Relaxed crystal structures

VOs (Pm-3m), relaxed in PBEsol:
{"group": "Pm-3m", "cell": {"a": 2.988}, "sites": [["V", "1a", 0, 0, 0], ["Os", "1b", 0.5, 0.5, 0.5]]}
